Relaxed surfaces of Ba3MoN4 (P-421c)

Miller indices refer to the conventional cell with roughly a = 6.8 Å, c = 6.8 Å. A slab's termination, or an adsorbate's site, needn't be the most stable one. Unless it was free, the lattice is the bulk crystal's, which may come from another functional.

A (101) slab (18 Ba, 6 Mo and 24 N atoms), relaxed in r2SCAN with the first 18 atoms held:
48
Lattice="6.6686 0 0 0 9.7905 0 0 0 30.4475" pbc="T T F"
Ba 0 0.706 12.782
Ba 3.334 5.601 12.782
Ba 0 6.388 13.514
N 0.856 3.413 13.562
N 4.607 8.024 13.867
Ba 3.334 2.543 14.492
N 2.478 0.087 15.022
N 2.061 6.858 15.121
Mo 0 3.33 15.224
Mo 3.334 8.226 15.224
N 5.396 4.698 15.327
N 5.812 1.679 15.426
Ba 0 9.012 15.956
N 1.273 3.532 16.581
Ba 3.334 5.168 16.933
N 4.191 8.143 16.886
Ba 3.334 1.059 17.665
Ba 0 5.954 17.665
Ba 3.522 9.679 8.321
Ba 0.193 0.982 8.499
N 4.927 2.631 9.017
Ba 4.082 5.912 8.971
N 1.885 7.876 9.094
N 5.619 8.907 9.656
N 2.24 1.473 9.987
Mo 0.367 7.746 10.236
Mo 3.659 2.662 10.382
N 6.196 6.11 10.55
N 2.959 4.382 10.561
Ba 0.33 3.71 10.881
Ba 3.41 9.251 11.776
N 0.991 8.251 11.877
N 4.441 2.121 11.97
N 1.107 9.435 18.478
N 4.325 3.305 18.57
Ba 0.075 2.305 18.672
Ba 3.664 7.846 19.566
N 2.861 5.445 19.898
N 6.293 7.173 19.886
Mo 0.325 8.893 20.065
Mo 3.702 3.81 20.211
N 5.574 0.292 20.46
N 2.285 2.649 20.791
N 5.22 3.68 21.354
N 1.593 8.925 21.43
Ba 0.748 5.644 21.476
Ba 3.527 0.783 21.948
Ba 0.187 1.877 22.126

A (112) slab (24 Ba, 8 Mo and 32 N atoms), relaxed in r2SCAN with the first 24 atoms held:
64
Lattice="9.4308 0 0 0 11.8458 0 0 0 27.1558" pbc="T T F"
N 0.295 2.431 11.727
N 9.136 8.354 11.727
Mo 0 0.584 11.785
Ba 4.715 0.584 11.785
Mo 0 6.507 11.785
Ba 4.715 6.507 11.785
Ba 2.358 3.979 12.356
Ba 7.073 9.902 12.356
N 9.136 0.033 13.549
N 0.295 5.956 13.549
N 6.221 2.339 13.607
N 3.21 8.262 13.607
N 3.21 1.869 13.963
N 6.221 7.792 13.963
Ba 7.073 5.28 14.067
Ba 2.358 11.203 14.067
Ba 0 2.752 14.638
Mo 4.715 2.752 14.638
N 4.421 4.6 14.58
Ba 0 8.675 14.638
Mo 4.715 8.675 14.638
N 5.01 10.522 14.58
Ba 7.073 0.225 15.209
Ba 2.358 6.148 15.209
Ba 6.821 0.881 8.193
Ba 2.61 6.804 8.193
N 2.839 3.301 8.618
N 6.592 9.224 8.618
Ba 2.496 0.574 8.702
N 6.154 3.307 8.678
Ba 6.935 6.497 8.702
N 3.277 9.23 8.678
N 4.627 5.855 9.083
N 4.804 11.778 9.083
Mo 4.496 3.972 9.254
Mo 4.935 9.895 9.254
Ba 0.491 3.909 9.456
Ba 8.94 9.832 9.456
N 7.979 0.179 10.636
N 1.452 6.101 10.636
N 4.552 3.784 11.065
N 7.917 5.634 11.119
N 4.878 9.707 11.065
N 1.514 11.557 11.119
Ba 7.097 3.094 11.248
Ba 2.334 9.017 11.248
N 1.199 4.152 16.406
N 8.232 10.075 16.406
N 5.06 2.375 16.476
N 4.371 8.298 16.476
N 7.647 4.663 16.709
N 1.784 10.586 16.709
Ba 5.105 5.031 17.019
Ba 4.326 10.954 17.019
N 9.073 1.011 17.306
N 0.358 6.934 17.306
Mo 9.356 5.061 17.398
Mo 0.074 10.984 17.398
Ba 1.803 2.355 17.999
Ba 7.628 8.277 17.999
Ba 7.402 2.536 18.38
Ba 2.029 8.459 18.38
N 0.028 4.111 18.945
N 9.403 10.034 18.945
